Relaxed point defects in MgCd4Se5 (I-4)

Each is one defect in a periodic cell, named by the atoms that it adds and removes. Nearby atoms may have rearranged, and its site needn't be the most stable one. Unless it was free, the lattice is the bulk crystal's, which may come from another functional.

One interstitial Mn atom (Cd20Mg5MnSe25, charge +3, atomic moments summing to 3.8 μB), relaxed in r2SCAN+rVV10:
51
Lattice="0 9.5887 0 -9.5887 0 0 -4.7944 4.7944 15.1634" pbc="T T T"
Cd -3.85 7.635 0.033
Mg -0.017 9.567 0.05
Cd -5.764 1.915 0.073
Cd -1.947 3.815 0.054
Cd -7.674 5.742 0.061
Se -7.736 0.923 1.493
Se -1.888 8.616 1.485
Se -3.869 2.896 1.588
Se -9.592 4.755 1.551
Se -5.736 6.659 1.582
Mg -4.805 4.781 3.033
Cd -10.536 6.721 3.038
Cd -6.764 8.614 3.022
Cd -2.855 10.534 3.019
Cd -8.629 2.836 3.084
Se -6.65 3.832 4.526
Se -2.892 5.668 4.479
Se -4.819 9.587 4.516
Se -10.535 1.825 4.612
Se -8.669 7.708 4.628
Cd -3.86 7.616 5.878
Cd -1.923 3.802 6.04
Cd -7.73 5.697 5.982
Mg -9.635 9.562 6.077
Cd -5.804 11.468 6.067
Se -7.771 10.5 7.534
Se -3.884 2.899 7.569
Se -9.571 4.737 7.576
Se -11.568 8.578 7.633
Se -5.691 6.67 7.678
Mg -4.85 4.644 9.111
Cd -10.4 6.622 9.144
Mn -3.851 7.676 9.133
Cd -6.9 8.653 9.119
Cd -12.433 10.712 9.13
Cd -8.629 12.42 9.12
Se -6.689 3.796 10.601
Se -12.554 5.753 10.563
Se -4.787 9.512 10.609
Se -10.517 11.48 10.691
Se -8.669 7.682 10.751
Cd -7.652 5.694 12.17
Mg -9.623 9.592 12.17
Cd -11.501 13.35 12.245
Cd -5.828 11.557 12.263
Cd -13.427 7.636 12.372
Se -7.74 10.474 13.638
Se -9.6 4.793 13.681
Se -5.775 6.629 13.747
Se -11.444 8.653 13.671
Se -13.466 12.48 13.717

One interstitial Mn atom (Cd20Mg5MnSe25, charge +1, atomic moments summing to 3.8 μB), relaxed in r2SCAN+rVV10:
51
Lattice="0 9.5887 0 -9.5887 0 0 -4.7944 4.7944 15.1634" pbc="T T T"
Mg -0.021 0.048 0.044
Cd -1.951 3.838 0.016
Cd -3.844 7.682 0.033
Se -9.502 4.76 1.428
Se -7.715 0.942 1.513
Se -3.904 2.822 1.492
Se -1.903 8.7 1.511
Se -5.723 6.725 1.629
Mg -4.86 4.696 2.896
Cd -10.387 6.754 2.867
Cd -2.862 1.008 3.084
Cd -8.625 2.884 3.051
Cd -6.769 8.661 3.097
Se -2.63 5.193 4.065
Se -6.688 3.957 4.518
Se -10.474 1.824 4.614
Se -8.711 7.749 4.64
Se -4.817 9.64 4.666
Cd -3.517 7 5.5
Cd -5.84 2.073 6.113
Cd -7.691 5.82 6.083
Mg -9.622 9.598 6.136
Cd -11.443 3.712 6.153
Mn -4.433 8.804 6.999
Se -9.62 4.897 7.621
Se -11.584 8.74 7.587
Se -7.767 10.591 7.583
Se -3.903 3.028 7.657
Se -5.757 6.801 7.668
Cd -8.659 2.962 9.15
Mg -4.818 4.902 9.156
Cd -10.632 6.791 9.173
Cd -6.831 8.733 9.216
Cd -12.475 10.708 9.206
Se -6.673 3.913 10.583
Se -12.552 5.786 10.631
Se -8.721 7.744 10.705
Se -4.826 9.661 10.657
Se -10.514 11.526 10.709
Cd -7.664 5.791 12.149
Cd -11.569 3.872 12.162
Cd -3.86 7.729 12.189
Mg -9.591 9.64 12.168
Cd -5.79 11.597 12.2
Se -9.59 4.778 13.629
Se -11.449 8.681 13.607
Se -7.726 10.547 13.648
Se -5.738 6.69 13.71
Se -13.473 12.558 13.742
Cd -10.604 6.682 15.11
Cd -12.378 10.605 15.132

One interstitial Mn atom (Cd20Mg5MnSe25, charge +2, atomic moments summing to 4.5 μB), relaxed in r2SCAN+rVV10:
51
Lattice="0 9.5887 0 -9.5887 0 0 -4.7944 4.7944 15.1634" pbc="T T T"
Cd -7.67 5.753 0.045
Cd -3.852 7.642 0.022
Mg -0.012 9.57 0.034
Cd -5.772 1.926 0.063
Cd -1.95 3.825 0.051
Se -7.743 0.931 1.485
Se -9.593 4.775 1.539
Se -1.891 8.639 1.469
Se -3.878 2.913 1.582
Se -5.739 6.669 1.576
Cd -2.858 0.955 3.002
Mg -4.807 4.79 3.017
Cd -0.953 6.731 3.013
Cd -6.76 8.622 3.009
Cd -8.638 2.845 3.059
Se -6.659 3.855 4.512
Se -2.902 5.687 4.47
Se -4.825 9.613 4.514
Se -10.543 1.846 4.606
Se -8.681 7.731 4.617
Cd -3.87 7.631 5.863
Cd -1.929 3.817 6.028
Cd -7.739 5.715 5.961
Mg -9.628 9.583 6.056
Cd -5.808 11.49 6.052
Se -7.776 10.52 7.526
Se -3.893 2.925 7.567
Se -9.578 4.761 7.569
Se -11.566 8.612 7.611
Se -5.7 6.685 7.67
Mg -4.852 4.666 9.104
Cd -10.415 6.645 9.128
Mn -3.841 7.696 9.111
Cd -6.896 8.667 9.106
Cd -12.439 10.729 9.12
Cd -8.635 12.438 9.109
Se -6.694 3.817 10.59
Se -12.56 5.766 10.556
Se -4.793 9.536 10.603
Se -8.673 7.697 10.734
Se -10.518 11.488 10.686
Cd -7.655 5.712 12.163
Mg -9.619 9.595 12.161
Cd -5.834 11.563 12.246
Cd -11.495 13.363 12.241
Cd -13.439 7.652 12.36
Se -7.744 10.483 13.627
Se -9.599 4.81 13.675
Se -5.778 6.638 13.744
Se -11.448 8.667 13.652
Se -13.471 12.494 13.7
